Relaxed surfaces of Y2ZrO5 (Pnma)

Miller indices refer to the conventional cell with roughly a = 9.7 Å, b = 6.6 Å, c = 6.0 Å. A slab's termination, or an adsorbate's site, needn't be the most stable one. Unless it was free, the lattice is the bulk crystal's, which may come from another functional.

A (001) slab with F added as an adsorbate (1 F, 40 O, 16 Y and 8 Zr atoms, net moment 1 μB), relaxed in r2SCAN with the first 44 atoms held:
65
Lattice="6.5591 0 0 0 9.6304 0 0 0 26.5075" pbc="T T F"
O 4.919 1.935 6.496
O 0.063 8.606 6.611
O 3.216 8.606 6.611
O 1.64 1.865 6.73
O 4.919 4.985 7.053
Zr 4.919 0 7.215
O 1.64 4.924 7.447
Y 3.308 3.017 7.53
Y 6.531 3.017 7.53
Y 3.315 6.507 7.482
Y 6.524 6.507 7.482
Zr 1.64 0.028 7.755
O 3.443 0.873 8.483
O 6.396 0.873 8.483
O 4.919 7.822 8.592
O 1.64 7.592 8.65
O 1.64 2.928 9.348
O 4.919 3.04 9.514
O 3.466 5.729 9.592
O 6.373 5.729 9.592
Zr 1.64 4.868 10.146
O 1.64 0.038 10.165
Y 3.289 7.948 10.405
Y 6.549 7.948 10.405
Y 0.01 1.683 10.616
Y 3.27 1.683 10.616
Zr 4.919 4.762 10.876
O 4.919 9.592 10.856
O 0.186 3.901 11.429
O 3.094 3.901 11.429
O 1.64 6.59 11.507
O 4.919 6.813 11.635
O 4.919 1.998 12.372
O 1.64 1.775 12.5
O 0.186 8.716 12.578
O 3.094 8.716 12.578
Zr 4.919 9.577 13.132
O 4.919 4.777 13.151
Y 0.01 6.498 13.391
Y 3.27 6.498 13.391
Y 3.289 3.132 13.602
Y 6.549 3.132 13.602
O 1.64 4.853 13.842
Zr 1.64 0.053 13.862
O 3.452 0.925 14.406
O 6.387 0.925 14.406
O 4.919 7.813 14.501
O 1.64 7.642 14.56
O 1.64 2.893 15.402
O 4.92 3.022 15.436
O 3.333 5.629 15.501
O 6.507 5.626 15.499
O 1.64 9.609 16.161
Y 3.298 7.839 16.401
Y 6.542 7.839 16.401
Y 0.021 1.657 16.611
Y 3.259 1.657 16.611
Zr 1.64 4.807 16.664
Zr 4.92 4.789 16.716
O 4.92 0.129 16.919
O 1.64 6.736 17.353
O 4.92 6.737 17.384
O 0.01 3.858 17.503
O 3.27 3.857 17.501
F 1.64 1.626 18.113

A (001) slab (40 O, 16 Y and 8 Zr atoms), relaxed in r2SCAN with the first 44 atoms held:
64
Lattice="6.5591 0 0 0 9.6304 0 0 0 26.5075" pbc="T T F"
O 4.919 1.935 6.496
O 0.063 8.606 6.611
O 3.216 8.606 6.611
O 1.64 1.865 6.73
O 4.919 4.985 7.053
Zr 4.919 0 7.215
O 1.64 4.924 7.447
Y 3.308 3.017 7.53
Y 6.531 3.017 7.53
Y 3.315 6.507 7.482
Y 6.524 6.507 7.482
Zr 1.64 0.028 7.755
O 3.443 0.873 8.483
O 6.396 0.873 8.483
O 4.919 7.822 8.592
O 1.64 7.592 8.65
O 1.64 2.928 9.348
O 4.919 3.04 9.514
O 3.466 5.729 9.592
O 6.373 5.729 9.592
Zr 1.64 4.868 10.146
O 1.64 0.038 10.165
Y 3.289 7.948 10.405
Y 6.549 7.948 10.405
Y 0.01 1.683 10.616
Y 3.27 1.683 10.616
Zr 4.919 4.762 10.876
O 4.919 9.592 10.856
O 0.186 3.901 11.429
O 3.094 3.901 11.429
O 1.64 6.59 11.507
O 4.919 6.813 11.635
O 4.919 1.998 12.372
O 1.64 1.775 12.5
O 0.186 8.716 12.578
O 3.094 8.716 12.578
Zr 4.919 9.577 13.132
O 4.919 4.777 13.151
Y 0.01 6.498 13.391
Y 3.27 6.498 13.391
Y 3.289 3.132 13.602
Y 6.549 3.132 13.602
O 1.64 4.853 13.842
Zr 1.64 0.053 13.862
O 3.44 0.87 14.447
O 6.399 0.87 14.447
O 4.919 7.856 14.516
O 1.64 7.743 14.663
O 1.64 2.771 15.351
O 4.919 2.991 15.403
O 3.443 5.681 15.518
O 6.395 5.682 15.518
Zr 1.64 4.842 16.247
Y 3.312 1.684 16.541
Y 6.527 1.684 16.541
Y 3.308 7.835 16.482
Y 6.531 7.835 16.482
O 1.64 0.106 16.616
Zr 4.919 4.812 16.786
O 4.919 0.171 16.971
O 1.64 6.67 17.272
O 0.062 3.787 17.392
O 3.218 3.787 17.392
O 4.919 6.745 17.508

A (001) slab (40 O, 16 Y and 8 Zr atoms), relaxed in HSE06+D4 with the first 44 atoms held:
64
Lattice="6.5591 0 0 0 9.6304 0 0 0 26.5075" pbc="T T F"
O 4.919 1.935 6.496
O 0.063 8.606 6.611
O 3.216 8.606 6.611
O 1.64 1.865 6.73
O 4.919 4.985 7.053
Zr 4.919 0 7.215
O 1.64 4.924 7.447
Y 3.308 3.017 7.53
Y 6.531 3.017 7.53
Y 3.315 6.507 7.482
Y 6.524 6.507 7.482
Zr 1.64 0.028 7.755
O 3.443 0.873 8.483
O 6.396 0.873 8.483
O 4.919 7.822 8.592
O 1.64 7.592 8.65
O 1.64 2.928 9.348
O 4.919 3.04 9.514
O 3.466 5.729 9.592
O 6.373 5.729 9.592
Zr 1.64 4.868 10.146
O 1.64 0.038 10.165
Y 3.289 7.948 10.405
Y 6.549 7.948 10.405
Y 0.01 1.683 10.616
Y 3.27 1.683 10.616
Zr 4.919 4.762 10.876
O 4.919 9.592 10.856
O 0.186 3.901 11.429
O 3.094 3.901 11.429
O 1.64 6.59 11.507
O 4.919 6.813 11.635
O 4.919 1.998 12.372
O 1.64 1.775 12.5
O 0.186 8.716 12.578
O 3.094 8.716 12.578
Zr 4.919 9.577 13.132
O 4.919 4.777 13.151
Y 0.01 6.498 13.391
Y 3.27 6.498 13.391
Y 3.289 3.132 13.602
Y 6.549 3.132 13.602
O 1.64 4.853 13.842
Zr 1.64 0.053 13.862
O 3.437 0.872 14.427
O 6.402 0.872 14.427
O 4.919 7.86 14.503
O 1.64 7.745 14.645
O 1.64 2.774 15.329
O 4.919 2.992 15.375
O 3.441 5.687 15.494
O 6.398 5.687 15.494
Zr 1.64 4.84 16.21
Y 3.306 7.823 16.449
Y 6.533 7.823 16.449
Y 3.313 1.683 16.502
Y 6.525 1.683 16.502
O 1.64 0.116 16.557
Zr 4.919 4.813 16.736
O 4.919 0.195 16.943
O 1.64 6.67 17.226
O 0.058 3.795 17.334
O 3.222 3.795 17.334
O 4.919 6.743 17.457

A (001) slab with F added as an adsorbate (1 F, 40 O, 16 Y and 8 Zr atoms, net moment 1 μB), relaxed in HSE06+D4 with the first 44 atoms held:
65
Lattice="6.5591 0 0 0 9.6304 0 0 0 26.5075" pbc="T T F"
O 4.919 1.935 6.496
O 0.063 8.606 6.611
O 3.216 8.606 6.611
O 1.64 1.865 6.73
O 4.919 4.985 7.053
Zr 4.919 0 7.215
O 1.64 4.924 7.447
Y 3.308 3.017 7.53
Y 6.531 3.017 7.53
Y 3.315 6.507 7.482
Y 6.524 6.507 7.482
Zr 1.64 0.028 7.755
O 3.443 0.873 8.483
O 6.396 0.873 8.483
O 4.919 7.822 8.592
O 1.64 7.592 8.65
O 1.64 2.928 9.348
O 4.919 3.04 9.514
O 3.466 5.729 9.592
O 6.373 5.729 9.592
Zr 1.64 4.868 10.146
O 1.64 0.038 10.165
Y 3.289 7.948 10.405
Y 6.549 7.948 10.405
Y 0.01 1.683 10.616
Y 3.27 1.683 10.616
Zr 4.919 4.762 10.876
O 4.919 9.592 10.856
O 0.186 3.901 11.429
O 3.094 3.901 11.429
O 1.64 6.59 11.507
O 4.919 6.813 11.635
O 4.919 1.998 12.372
O 1.64 1.775 12.5
O 0.186 8.716 12.578
O 3.094 8.716 12.578
Zr 4.919 9.577 13.132
O 4.919 4.777 13.151
Y 0.01 6.498 13.391
Y 3.27 6.498 13.391
Y 3.289 3.132 13.602
Y 6.549 3.132 13.602
O 1.64 4.853 13.842
Zr 1.64 0.053 13.862
O 3.447 0.927 14.385
O 6.392 0.927 14.385
O 1.64 7.637 14.541
O 4.919 7.807 14.481
O 1.64 2.901 15.378
O 4.92 3.019 15.403
O 3.313 5.617 15.472
O 6.526 5.615 15.47
O 1.64 9.602 16.119
Y 3.296 7.821 16.374
Y 6.544 7.82 16.374
Y 0.019 1.653 16.573
Y 3.262 1.653 16.572
Zr 1.64 4.799 16.66
Zr 4.92 4.794 16.655
O 4.92 0.142 16.884
O 1.64 6.729 17.322
O 4.92 6.731 17.33
O 3.28 3.86 17.45
O 0 3.861 17.451
F 1.64 1.626 18.063
